Relaxed structures from a DFT study of a vacancy of Al next to interstitial H in AlN (P63mc)

They can include metastable forms and reference structures, such as a clean host or a free molecule. Learned potentials proposed many of the starting structures, and made any amorphous part.

A periodic cell (Al149HN150, net moment 2 μB), relaxed in DD-r2SCAN (23.6% exact exchange):
300
Lattice="15.468 0 0 -7.734 13.3956 0 0 0 14.8518" pbc="T T T"
Al -0.001 1.786 0.001
Al 3.091 1.785 0.002
Al 6.182 1.787 0.002
Al 9.284 1.787 0.002
Al 12.375 1.785 0.002
Al -1.547 4.466 0.002
Al 1.544 4.466 0.002
Al 4.639 4.462 0.001
Al 10.827 4.462 0.001
Al -3.094 7.145 0.002
Al -0.001 7.145 0.001
Al 3.092 7.145 0.002
Al 6.189 7.147 0.002
Al 9.277 7.147 0.002
Al -4.642 9.824 0.002
Al -1.548 9.823 0.001
Al 1.545 9.823 0.001
Al 4.639 9.824 0.002
Al 7.733 9.825 0.001
Al -6.189 12.503 0.001
Al -3.096 12.5 0.002
Al -0.001 12.5 0.003
Al 3.093 12.5 0.002
Al 6.186 12.503 0.001
N -0.001 1.786 1.892
N 3.09 1.785 1.892
N 6.184 1.782 1.895
N 9.281 1.782 1.895
N 12.375 1.785 1.892
N -1.546 4.467 1.892
N 1.543 4.467 1.892
N 4.635 4.467 1.895
N 7.733 4.465 1.876
N 10.83 4.467 1.895
N -3.092 7.146 1.892
N -0.001 7.145 1.892
N 3.089 7.146 1.892
N 6.183 7.148 1.894
N 9.282 7.148 1.894
N -4.641 9.824 1.893
N -1.548 9.823 1.892
N 1.545 9.823 1.892
N 4.638 9.824 1.893
N 7.733 9.826 1.892
N -6.189 12.503 1.892
N -3.095 12.5 1.892
N -0.001 12.498 1.892
N 3.093 12.5 1.892
N 6.186 12.503 1.892
Al 1.545 0.893 2.476
Al 4.637 0.891 2.473
Al 7.733 0.889 2.468
Al 10.829 0.891 2.473
Al 13.921 0.893 2.476
Al -0.001 3.572 2.476
Al 3.09 3.572 2.473
Al 6.188 3.574 2.461
Al 9.277 3.574 2.461
Al 12.375 3.572 2.473
Al 7.733 6.249 2.461
Al -1.547 6.252 2.476
Al 1.545 6.252 2.476
Al 4.637 6.254 2.47
Al 10.828 6.254 2.47
Al -3.095 8.931 2.476
Al -0.001 8.93 2.476
Al 3.092 8.931 2.476
Al 6.186 8.932 2.474
Al 9.279 8.932 2.474
Al -4.642 11.61 2.476
Al -1.549 11.608 2.476
Al 1.546 11.608 2.476
Al 4.64 11.61 2.476
Al 7.733 11.611 2.476
N 1.545 0.894 4.368
N 4.635 0.891 4.363
N 7.733 0.888 4.358
N 10.83 0.891 4.363
N 13.92 0.894 4.368
N -0.001 3.572 4.367
N 3.089 3.571 4.363
N 6.185 3.572 4.361
N 9.28 3.572 4.361
N 12.377 3.571 4.363
N -1.548 6.252 4.367
N 1.545 6.252 4.367
N 4.637 6.255 4.361
N 7.733 6.252 4.361
N 10.828 6.255 4.361
N -3.095 8.932 4.367
N -0.001 8.931 4.367
N 3.092 8.932 4.367
N 6.186 8.934 4.365
N 9.279 8.934 4.365
N -4.643 11.61 4.367
N -1.549 11.609 4.367
N 1.546 11.609 4.367
N 4.64 11.61 4.367
N 7.733 11.611 4.367
Al 3.092 1.786 4.949
Al 6.185 1.78 4.932
Al 9.28 1.78 4.932
Al 12.373 1.786 4.949
Al -1.547 4.466 4.949
Al 1.545 4.466 4.949
Al 4.634 4.468 4.933
Al 7.733 4.467 4.93
Al 10.831 4.468 4.933
Al -3.094 7.146 4.949
Al 3.091 7.146 4.949
Al 6.184 7.147 4.94
Al 9.281 7.147 4.94
Al -4.642 9.825 4.949
Al 4.639 9.825 4.949
Al 7.733 9.826 4.949
Al -3.096 12.502 4.949
Al -0.001 12.501 4.948
Al 3.093 12.502 4.949
Al -0.001 1.787 4.951
Al -0.001 7.145 4.951
Al -1.548 9.823 4.95
Al 1.545 9.823 4.95
Al -6.189 12.504 4.951
Al 6.186 12.504 4.951
N -0.001 1.787 6.843
N 3.095 1.788 6.843
N 6.188 1.779 6.822
N 9.277 1.779 6.822
N 12.37 1.788 6.843
N -1.548 4.467 6.841
N 1.545 4.467 6.841
N 4.635 4.471 6.822
N 7.733 4.467 6.838
N 10.83 4.471 6.822
N -3.095 7.146 6.841
N -0.001 7.145 6.842
N 3.092 7.146 6.841
N 6.185 7.146 6.833
N 9.28 7.146 6.833
N -4.641 9.825 6.841
N -1.548 9.823 6.842
N 1.545 9.823 6.842
N 4.638 9.825 6.841
N 7.733 9.825 6.841
N -6.188 12.504 6.842
N -3.095 12.502 6.841
N -0.001 12.501 6.841
N 3.092 12.502 6.841
N 6.186 12.504 6.842
Al 1.547 0.895 7.426
Al 4.642 0.893 7.423
Al 7.733 0.892 7.417
Al 10.823 0.893 7.423
Al 13.919 0.895 7.426
Al -0.001 3.573 7.424
Al 3.094 3.576 7.422
Al 6.186 3.571 7.365
Al 9.279 3.571 7.365
Al 12.372 3.576 7.422
Al -1.548 6.252 7.425
Al 1.545 6.252 7.425
Al 4.639 6.253 7.419
Al 7.733 6.253 7.397
Al 10.826 6.253 7.419
Al -3.095 8.932 7.425
Al -0.001 8.931 7.426
Al 3.092 8.932 7.425
Al 6.185 8.932 7.422
Al 9.28 8.932 7.422
Al -4.642 11.611 7.424
Al -1.549 11.609 7.425
Al 1.546 11.609 7.425
Al 4.639 11.611 7.424
Al 7.733 11.612 7.426
N 5.984 3.455 9.238
N 9.481 3.455 9.238
N 1.547 0.895 9.318
N 4.637 0.883 9.316
N 7.733 0.883 9.314
N 10.828 0.883 9.316
N 13.919 0.895 9.318
N -0.001 3.573 9.316
N 3.084 3.576 9.316
N 12.381 3.576 9.316
N -1.547 6.253 9.317
N 1.545 6.253 9.317
N 4.637 6.259 9.314
N 7.733 6.334 9.286
N 10.829 6.259 9.314
N -3.095 8.933 9.317
N -0.001 8.931 9.317
N 3.093 8.933 9.317
N 6.185 8.935 9.314
N 9.28 8.935 9.314
N -4.644 11.609 9.316
N -1.549 11.607 9.317
N 1.547 11.607 9.317
N 4.641 11.609 9.316
N 7.733 11.612 9.317
H 7.733 5.397 9.691
Al 6.193 1.735 9.937
Al 9.272 1.735 9.937
Al -0.001 1.787 9.902
Al 3.095 1.788 9.903
Al 12.371 1.788 9.903
Al -1.541 4.468 9.904
Al 1.538 4.468 9.904
Al 4.598 4.499 9.937
Al 10.867 4.499 9.937
Al -0.001 7.146 9.903
Al -3.089 7.151 9.903
Al 3.087 7.151 9.903
Al 6.162 7.162 9.919
Al 9.303 7.162 9.919
Al -4.642 9.827 9.902
Al -1.548 9.822 9.902
Al 1.545 9.822 9.902
Al 4.639 9.827 9.902
Al 7.733 9.827 9.902
Al -6.189 12.505 9.902
Al -3.099 12.495 9.904
Al -0.001 12.49 9.904
Al 3.096 12.495 9.904
Al 6.186 12.505 9.902
N -0.001 1.787 11.792
N 3.093 1.787 11.793
N 6.185 1.775 11.805
N 9.28 1.775 11.805
N 12.373 1.787 11.793
N -1.547 4.465 11.794
N 1.545 4.465 11.794
N 4.632 4.469 11.804
N 10.833 4.469 11.804
N -3.096 7.145 11.794
N -0.001 7.144 11.793
N 3.093 7.145 11.794
N 6.184 7.149 11.796
N 9.282 7.149 11.796
N -4.643 9.824 11.792
N -1.548 9.823 11.793
N 1.546 9.823 11.793
N 4.64 9.824 11.792
N 7.733 9.826 11.792
N -6.189 12.504 11.792
N -3.096 12.501 11.794
N -0.001 12.501 11.794
N 3.094 12.501 11.794
N 6.186 12.504 11.792
N 7.733 4.461 11.894
Al 1.545 0.894 12.377
Al 4.636 0.892 12.385
Al 7.733 0.892 12.394
Al 10.829 0.892 12.385
Al 13.92 0.894 12.377
Al -0.001 3.572 12.379
Al 3.091 3.571 12.385
Al 6.212 3.585 12.364
Al 9.253 3.585 12.364
Al 12.374 3.571 12.385
Al 7.733 6.221 12.369
Al -1.549 6.252 12.379
Al 1.546 6.252 12.379
Al 4.643 6.253 12.388
Al 10.822 6.253 12.388
Al -3.096 8.931 12.378
Al -0.001 8.93 12.378
Al 3.094 8.931 12.378
Al 6.188 8.931 12.381
Al 9.277 8.931 12.381
Al -4.643 11.609 12.379
Al -1.549 11.609 12.379
Al 1.546 11.609 12.379
Al 4.641 11.609 12.379
Al 7.733 11.611 12.377
N 1.544 0.893 14.268
N 4.635 0.888 14.273
N 7.733 0.89 14.279
N 10.83 0.888 14.273
N 13.921 0.893 14.268
N -0.001 3.572 14.269
N 3.087 3.571 14.273
N 6.169 3.562 14.278
N 9.296 3.562 14.278
N 12.378 3.571 14.273
N -1.548 6.252 14.269
N 1.545 6.252 14.269
N 4.638 6.253 14.275
N 7.733 6.269 14.279
N 10.827 6.253 14.275
N -3.095 8.931 14.269
N -0.001 8.931 14.268
N 3.092 8.931 14.269
N 6.185 8.935 14.271
N 9.281 8.935 14.271
N -4.643 11.609 14.269
N -1.549 11.608 14.269
N 1.546 11.608 14.269
N 4.64 11.609 14.269
N 7.733 11.611 14.268
Al 7.733 4.463 14.81

A periodic cell (Al149HN150, charge -1, net moment 1 μB), relaxed in DD-r2SCAN (23.6% exact exchange):
300
Lattice="15.468 0 0 -7.734 13.3956 0 0 0 14.8518" pbc="T T T"
Al -0.001 1.786 0
Al 3.093 1.786 0
Al 1.546 4.463 0
Al 0 7.143 0
Al 3.092 7.143 0
Al -4.636 9.825 0.004
Al -1.546 9.824 0
Al 1.546 9.824 0.002
Al 4.638 9.824 0
Al 7.729 9.825 0.004
Al -6.188 12.503 0
Al -3.093 12.503 0.001
Al 0 12.503 0.001
Al 3.093 12.503 0.001
Al 6.186 12.503 0.001
N 0 1.786 1.892
N 3.093 1.786 1.892
N 6.186 1.786 1.889
N 9.28 1.785 1.888
N 12.374 1.786 1.889
N -1.547 4.464 1.888
N 1.546 4.464 1.892
N 4.639 4.464 1.888
N 7.733 4.465 1.879
N 10.828 4.465 1.879
N -3.093 7.144 1.882
N 0 7.145 1.891
N 3.092 7.145 1.891
N 6.186 7.144 1.882
N 9.28 7.144 1.872
N -4.641 9.824 1.892
N -1.546 9.824 1.89
N 1.546 9.824 1.892
N 4.639 9.824 1.89
N 7.733 9.824 1.892
N -6.188 12.503 1.891
N -3.094 12.503 1.892
N -0.001 12.503 1.892
N 3.093 12.503 1.892
N 6.186 12.503 1.892
Al 1.546 0.894 2.477
Al 4.641 0.894 2.477
Al 7.734 0.895 2.476
Al 10.826 0.895 2.476
Al 13.919 0.894 2.477
Al -0.002 3.573 2.477
Al 3.094 3.573 2.477
Al 6.189 3.574 2.473
Al 9.28 3.575 2.47
Al 12.372 3.574 2.473
Al -1.55 6.251 2.474
Al 1.546 6.251 2.477
Al 4.642 6.251 2.474
Al 7.735 6.251 2.467
Al 10.825 6.251 2.467
Al -3.093 8.927 2.473
Al -0.001 8.93 2.476
Al 3.093 8.93 2.476
Al 6.186 8.927 2.473
Al 9.28 8.924 2.473
Al -4.641 11.609 2.477
Al -1.547 11.609 2.477
Al 1.546 11.61 2.477
Al 4.639 11.609 2.477
Al 7.733 11.609 2.477
N 1.546 0.894 4.368
N 4.64 0.894 4.367
N 7.734 0.894 4.365
N 10.827 0.894 4.365
N 13.92 0.894 4.367
N -0.002 3.573 4.368
N 3.094 3.573 4.368
N 6.187 3.574 4.362
N 9.28 3.574 4.356
N 12.373 3.574 4.362
N -1.549 6.251 4.362
N 1.546 6.252 4.366
N 4.641 6.251 4.362
N 7.735 6.252 4.351
N 10.826 6.252 4.351
N -3.093 8.931 4.36
N -0.001 8.931 4.365
N 3.093 8.931 4.365
N 6.185 8.931 4.36
N 9.28 8.928 4.363
N -4.641 11.611 4.366
N -1.547 11.61 4.367
N 1.546 11.61 4.367
N 4.639 11.61 4.367
N 7.733 11.611 4.366
Al -4.64 9.82 4.947
Al 7.732 9.82 4.947
Al -0.002 1.788 4.954
Al 3.094 1.788 4.954
Al 6.189 1.792 4.954
Al 9.28 1.793 4.953
Al 12.372 1.792 4.954
Al -1.552 4.468 4.956
Al 1.546 4.466 4.954
Al 4.644 4.468 4.956
Al 7.736 4.471 4.958
Al 10.824 4.471 4.958
Al -3.101 7.141 4.956
Al -0.004 7.143 4.953
Al 3.096 7.143 4.953
Al 6.193 7.141 4.956
Al 9.28 7.135 4.963
Al -1.549 9.822 4.952
Al 1.546 9.823 4.952
Al 4.641 9.822 4.952
Al -6.188 12.503 4.953
Al -3.094 12.504 4.952
Al -0.001 12.505 4.952
Al 3.093 12.505 4.952
Al 6.186 12.504 4.952
N -0.001 1.787 6.844
N 3.093 1.787 6.844
N 6.187 1.787 6.841
N 9.28 1.785 6.84
N 12.374 1.787 6.841
N -1.55 4.467 6.845
N 1.546 4.465 6.844
N 4.642 4.467 6.845
N 7.737 4.465 6.834
N 10.823 4.465 6.834
N -0.001 7.145 6.84
N 3.093 7.145 6.84
N 9.28 7.144 6.839
N -3.093 7.15 6.832
N 6.186 7.15 6.832
N -4.639 9.826 6.834
N -1.546 9.825 6.841
N 1.546 9.825 6.841
N 4.638 9.825 6.841
N 7.731 9.826 6.834
N -6.188 12.503 6.843
N -3.094 12.503 6.842
N -0.001 12.503 6.842
N 3.093 12.503 6.842
N 6.186 12.503 6.842
Al 1.546 0.894 7.428
Al 4.643 0.896 7.428
Al 7.734 0.897 7.428
Al 10.826 0.897 7.428
Al 13.918 0.896 7.428
Al -0.005 3.576 7.43
Al 3.097 3.576 7.43
Al 6.198 3.581 7.44
Al 9.28 3.582 7.433
Al 12.362 3.581 7.44
Al -1.558 6.256 7.437
Al 1.546 6.253 7.428
Al 4.65 6.256 7.437
Al -3.094 8.923 7.426
Al -0.001 8.929 7.426
Al 3.093 8.929 7.426
Al 6.187 8.923 7.426
Al 9.28 8.917 7.398
Al -4.64 11.606 7.425
Al -1.547 11.609 7.427
Al 1.546 11.61 7.426
Al 4.639 11.609 7.427
Al 7.732 11.606 7.425
Al 7.743 6.256 7.502
Al 10.818 6.256 7.502
N 1.546 0.889 9.319
N 4.636 0.885 9.318
N 7.734 0.886 9.319
N 10.826 0.886 9.319
N 13.924 0.885 9.318
N 6.178 3.545 9.324
N 12.382 3.545 9.324
N 0.001 3.569 9.32
N 3.091 3.569 9.32
N 9.28 3.562 9.319
N 7.606 6.196 9.31
N 10.954 6.196 9.31
N -1.511 6.256 9.323
N 1.546 6.252 9.318
N 4.603 6.256 9.323
N -3.08 8.935 9.317
N 0.006 8.934 9.318
N 3.087 8.934 9.318
N 6.172 8.935 9.317
N 9.28 9.005 9.293
N -4.64 11.605 9.317
N -1.545 11.609 9.319
N 1.546 11.61 9.318
N 4.637 11.609 9.319
N 7.733 11.605 9.317
H 9.28 8.014 9.556
Al -0.002 1.786 9.9
Al 3.095 1.786 9.9
Al 6.187 1.781 9.901
Al 9.28 1.793 9.899
Al 12.374 1.781 9.901
Al -1.557 4.47 9.894
Al 1.546 4.466 9.899
Al 4.65 4.47 9.894
Al 7.739 4.5 9.887
Al 10.822 4.5 9.887
Al -3.101 7.125 9.892
Al 0.008 7.146 9.903
Al 3.085 7.146 9.903
Al 6.194 7.125 9.892
Al -4.613 9.819 9.903
Al -1.542 9.821 9.901
Al 1.546 9.826 9.902
Al 4.634 9.821 9.901
Al 7.705 9.819 9.903
Al -6.188 12.498 9.899
Al -3.094 12.5 9.899
Al 0.001 12.503 9.901
Al 3.092 12.503 9.901
Al 6.186 12.5 9.899
N 0 1.783 11.793
N 3.093 1.783 11.793
N 6.184 1.775 11.796
N 9.28 1.778 11.794
N 12.376 1.775 11.796
N 7.728 4.445 11.796
N 10.832 4.445 11.796
N -1.545 4.463 11.793
N 1.546 4.465 11.794
N 4.637 4.463 11.793
N 0.008 7.148 11.798
N 3.084 7.148 11.798
N -3.07 7.151 11.799
N 6.162 7.151 11.799
N -4.634 9.829 11.792
N -1.543 9.826 11.795
N 1.546 9.826 11.795
N 4.636 9.826 11.795
N 7.726 9.829 11.792
N -6.188 12.501 11.794
N -3.093 12.501 11.793
N 0 12.5 11.794
N 3.092 12.5 11.794
N 6.185 12.501 11.793
N 9.28 7.152 12.03
Al 7.687 6.224 12.337
Al 10.873 6.224 12.337
Al 1.546 0.893 12.375
Al 4.639 0.891 12.376
Al 7.734 0.891 12.375
Al 10.826 0.891 12.375
Al 13.921 0.891 12.376
Al -0.001 3.572 12.373
Al 3.093 3.572 12.373
Al 6.184 3.564 12.367
Al 9.28 3.57 12.367
Al 12.376 3.564 12.367
Al -1.537 6.251 12.372
Al 1.546 6.25 12.379
Al 4.629 6.251 12.372
Al -3.088 8.926 12.376
Al 0.001 8.931 12.378
Al 3.091 8.931 12.378
Al 6.18 8.926 12.376
Al 9.28 8.986 12.385
Al -4.637 11.615 12.376
Al -1.545 11.609 12.376
Al 1.546 11.61 12.378
Al 4.638 11.609 12.376
Al 7.729 11.615 12.376
N 1.546 0.892 14.268
N 4.638 0.891 14.269
N 7.733 0.891 14.268
N 10.827 0.891 14.268
N 13.922 0.891 14.269
N 0.001 3.57 14.267
N 3.091 3.57 14.267
N 6.182 3.568 14.264
N 9.28 3.568 14.264
N 12.378 3.568 14.264
N -1.542 6.249 14.267
N 1.546 6.249 14.271
N 4.634 6.249 14.267
N 7.726 6.248 14.253
N 10.835 6.248 14.253
N -3.093 8.934 14.269
N 0 8.931 14.27
N 3.092 8.931 14.27
N 6.185 8.934 14.269
N 9.28 8.942 14.272
N -4.64 11.611 14.268
N -1.547 11.61 14.269
N 1.546 11.609 14.27
N 4.639 11.61 14.269
N 7.733 11.611 14.268
Al 6.186 1.786 14.85
Al 9.28 1.786 14.849
Al 12.374 1.786 14.85
Al -1.547 4.464 14.848
Al 4.639 4.464 14.848
Al 7.733 4.463 14.838
Al 10.828 4.463 14.838
Al -3.092 7.142 14.842
Al 6.185 7.142 14.842
Al 9.28 7.138 14.828

A periodic cell (Al149HN150, charge -2), relaxed in DD-r2SCAN (23.6% exact exchange):
300
Lattice="15.468 0 0 -7.734 13.3956 0 0 0 14.8518" pbc="T T T"
Al -0.002 1.779 0.002
Al 3.092 1.788 0.003
Al 6.186 1.779 0.002
Al 9.259 1.772 0.015
Al 12.394 1.773 0.015
Al -1.551 4.458 0.001
Al 1.546 4.465 0.002
Al 4.639 4.465 0.002
Al 7.735 4.458 0.001
Al 10.826 4.456 0.002
Al -3.093 7.144 0.001
Al -0.001 7.14 0.002
Al 6.186 7.14 0.002
Al 9.278 7.144 0.001
Al -4.642 9.825 0
Al -6.182 12.503 0.005
Al -3.101 12.503 0.005
N 0.001 1.788 1.896
N 3.092 1.788 1.895
N 6.184 1.788 1.896
N 9.274 1.795 1.897
N 12.378 1.795 1.897
N -1.548 4.465 1.893
N 1.546 4.463 1.895
N 4.639 4.463 1.895
N 7.732 4.465 1.893
N 10.826 4.466 1.895
N -3.096 7.143 1.894
N -0.004 7.136 1.896
N 3.092 7.14 1.893
N 6.188 7.136 1.896
N 9.28 7.143 1.894
N -4.642 9.823 1.894
N -1.551 9.822 1.891
N 1.542 9.814 1.894
N 4.643 9.814 1.894
N 7.735 9.822 1.891
N -6.181 12.506 1.898
N -3.103 12.506 1.898
N -0.02 12.508 1.897
N 6.204 12.508 1.897
N 3.092 12.524 2.193
Al 1.564 11.624 2.444
Al 4.62 11.624 2.444
Al 1.544 0.892 2.477
Al 4.64 0.892 2.477
Al 7.738 0.883 2.475
Al 10.826 0.883 2.496
Al 13.914 0.883 2.475
Al -0.002 3.57 2.476
Al 3.092 3.573 2.477
Al 6.187 3.57 2.476
Al 9.279 3.569 2.479
Al 12.374 3.569 2.479
Al -1.547 6.25 2.476
Al 1.547 6.254 2.473
Al 4.638 6.254 2.473
Al 7.732 6.25 2.476
Al 10.826 6.251 2.476
Al -3.092 8.932 2.472
Al 0.006 8.934 2.465
Al 3.092 8.944 2.464
Al 6.179 8.934 2.465
Al 9.276 8.932 2.472
Al -4.642 11.61 2.478
Al -1.545 11.612 2.47
Al 7.73 11.612 2.47
N 1.548 0.895 4.37
N 4.637 0.895 4.37
N 7.73 0.898 4.371
N 13.922 0.898 4.371
N 10.826 0.955 4.404
N 0 3.574 4.369
N 3.092 3.572 4.37
N 6.185 3.574 4.369
N 9.274 3.585 4.371
N 12.378 3.585 4.371
N 1.545 6.248 4.367
N 4.639 6.248 4.367
N -1.55 6.251 4.369
N 7.734 6.251 4.369
N 10.826 6.253 4.369
N -3.098 8.928 4.366
N -0.01 8.919 4.363
N 3.092 8.926 4.364
N 6.195 8.919 4.363
N 9.282 8.928 4.366
N -4.642 11.608 4.37
N -1.562 11.608 4.367
N 1.5 11.585 4.381
N 4.685 11.585 4.381
N 7.747 11.608 4.367
Al 3.092 12.501 4.802
Al -0.003 1.786 4.949
Al 6.187 1.786 4.949
Al -0.002 7.144 4.947
Al 3.092 7.148 4.945
Al 6.186 7.144 4.947
Al -4.642 9.823 4.95
Al -1.547 9.823 4.943
Al 1.539 9.822 4.939
Al 4.645 9.822 4.939
Al 7.731 9.823 4.943
Al -6.187 12.502 4.95
Al -3.096 12.502 4.95
Al -0.006 12.497 4.944
Al 6.19 12.497 4.944
Al 3.092 1.786 4.952
Al 9.277 1.796 4.959
Al 12.376 1.796 4.959
Al -1.547 4.468 4.953
Al 1.546 4.466 4.951
Al 4.639 4.466 4.951
Al 7.731 4.468 4.953
Al 10.826 4.466 4.952
Al -3.095 7.145 4.95
Al 9.279 7.145 4.95
N 0.004 1.79 6.841
N 3.092 1.787 6.844
N 6.181 1.79 6.841
N 9.27 1.794 6.849
N 12.382 1.794 6.849
N -1.546 4.468 6.845
N 1.546 4.465 6.843
N 4.639 4.465 6.843
N 7.731 4.468 6.845
N 10.826 4.468 6.844
N -3.095 7.145 6.844
N -0.002 7.141 6.84
N 3.092 7.138 6.837
N 6.187 7.141 6.84
N 9.28 7.145 6.844
N -4.642 9.823 6.843
N -1.551 9.822 6.837
N 1.543 9.813 6.834
N 4.641 9.813 6.834
N 7.735 9.822 6.837
N -6.185 12.504 6.842
N -3.098 12.504 6.842
N -0.012 12.507 6.838
N 3.092 12.503 6.778
N 6.196 12.507 6.838
Al 1.545 0.892 7.427
Al 4.639 0.892 7.427
Al 7.73 0.892 7.422
Al 10.826 0.877 7.391
Al 13.922 0.892 7.422
Al -0.001 3.572 7.428
Al 3.092 3.573 7.428
Al 6.185 3.572 7.428
Al 9.279 3.572 7.429
Al 12.374 3.572 7.429
Al -1.547 6.253 7.429
Al 1.546 6.253 7.425
Al 4.638 6.253 7.425
Al 7.731 6.253 7.429
Al 10.826 6.252 7.429
Al -3.093 8.932 7.428
Al 0 8.932 7.421
Al 3.092 8.93 7.415
Al 6.184 8.932 7.421
Al 9.277 8.932 7.428
Al -4.642 11.61 7.428
Al -1.547 11.609 7.423
Al 1.557 11.615 7.384
Al 4.628 11.615 7.384
Al 7.731 11.609 7.423
N 1.546 0.893 9.317
N 4.638 0.893 9.317
N 7.729 0.896 9.307
N 10.826 0.889 9.294
N 13.923 0.896 9.307
N -0.001 3.573 9.318
N 3.092 3.572 9.319
N 6.185 3.573 9.318
N 9.28 3.576 9.318
N 12.373 3.576 9.318
N -1.548 6.252 9.319
N 1.545 6.251 9.316
N 4.639 6.251 9.316
N 7.733 6.252 9.319
N 10.826 6.253 9.32
N -3.095 8.931 9.319
N -0.005 8.929 9.309
N 3.092 8.926 9.299
N 6.189 8.929 9.309
N 9.279 8.931 9.319
N -4.642 11.609 9.318
N -1.551 11.607 9.31
N 1.546 11.609 9.281
N 4.638 11.609 9.281
N 7.735 11.607 9.31
Al -0.004 1.783 9.904
Al 3.092 1.784 9.904
Al 6.189 1.783 9.904
Al 9.282 1.779 9.889
Al 12.37 1.779 9.889
Al -1.548 4.465 9.905
Al 1.545 4.467 9.905
Al 4.639 4.467 9.905
Al 7.733 4.465 9.905
Al 10.826 4.464 9.905
Al -3.094 7.146 9.906
Al 0 7.15 9.905
Al 6.184 7.15 9.905
Al 9.278 7.146 9.906
Al 3.092 7.151 9.902
Al -4.642 9.824 9.906
Al -1.543 9.826 9.907
Al 1.549 9.83 9.891
Al 4.635 9.83 9.891
Al 7.727 9.826 9.907
Al -6.192 12.5 9.905
Al -3.091 12.5 9.905
Al 0.007 12.499 9.891
Al 3.092 12.492 9.892
Al 6.177 12.499 9.891
N 0 1.788 11.792
N 3.092 1.786 11.793
N 6.185 1.788 11.792
N 9.28 1.785 11.778
N 12.372 1.785 11.778
N -1.549 4.464 11.794
N 1.545 4.465 11.794
N 4.639 4.465 11.794
N 7.733 4.464 11.794
N 10.826 4.465 11.795
N -3.095 7.144 11.796
N -0.002 7.143 11.792
N 3.092 7.14 11.79
N 6.186 7.143 11.792
N 9.28 7.144 11.796
N -4.642 9.823 11.795
N -1.545 9.824 11.795
N 1.549 9.815 11.763
N 4.635 9.815 11.763
N 7.73 9.824 11.795
N -6.188 12.502 11.791
N -3.095 12.502 11.791
N -0.006 12.51 11.763
N 3.092 12.496 11.768
N 6.191 12.51 11.763
Al 1.543 0.89 12.379
Al 4.641 0.89 12.379
Al 7.737 0.881 12.374
Al 10.826 0.866 12.35
Al 13.915 0.881 12.374
Al -0.002 3.569 12.38
Al 3.092 3.572 12.379
Al 6.186 3.569 12.38
Al 9.28 3.562 12.377
Al 12.373 3.562 12.377
Al -1.545 6.252 12.381
Al 1.547 6.256 12.38
Al 4.638 6.256 12.38
Al 7.73 6.252 12.381
Al 10.826 6.25 12.382
Al -3.089 8.934 12.383
Al 0.014 8.941 12.391
Al 3.092 8.943 12.377
Al 6.17 8.941 12.391
Al 9.274 8.934 12.383
Al -4.642 11.612 12.381
Al -1.532 11.616 12.389
Al 1.55 11.608 12.429
Al 4.634 11.608 12.429
Al 7.717 11.616 12.389
N 10.826 0.963 14.237
N 1.391 11.536 14.216
N 4.794 11.536 14.216
N 1.551 0.897 14.27
N 4.633 0.897 14.27
N 7.721 0.896 14.264
N 13.931 0.896 14.264
N 0.001 3.57 14.271
N 3.092 3.572 14.27
N 6.184 3.57 14.271
N 9.279 3.564 14.268
N 12.373 3.564 14.268
N -1.552 6.24 14.27
N 1.547 6.244 14.27
N 4.638 6.244 14.27
N 7.737 6.24 14.27
N 10.826 6.246 14.272
N -3.096 8.927 14.272
N -0.011 8.898 14.274
N 3.092 8.922 14.262
N 6.195 8.898 14.274
N 9.281 8.927 14.272
N -4.642 11.611 14.27
N -1.588 11.616 14.272
N 7.772 11.616 14.272
H 3.092 13.381 14.555
Al -1.534 9.83 14.845
Al 7.718 9.83 14.845
Al 1.553 9.869 14.84
Al 4.631 9.869 14.84
Al 0.017 12.478 14.846
Al 6.167 12.478 14.846
Al 3.092 7.158 14.85
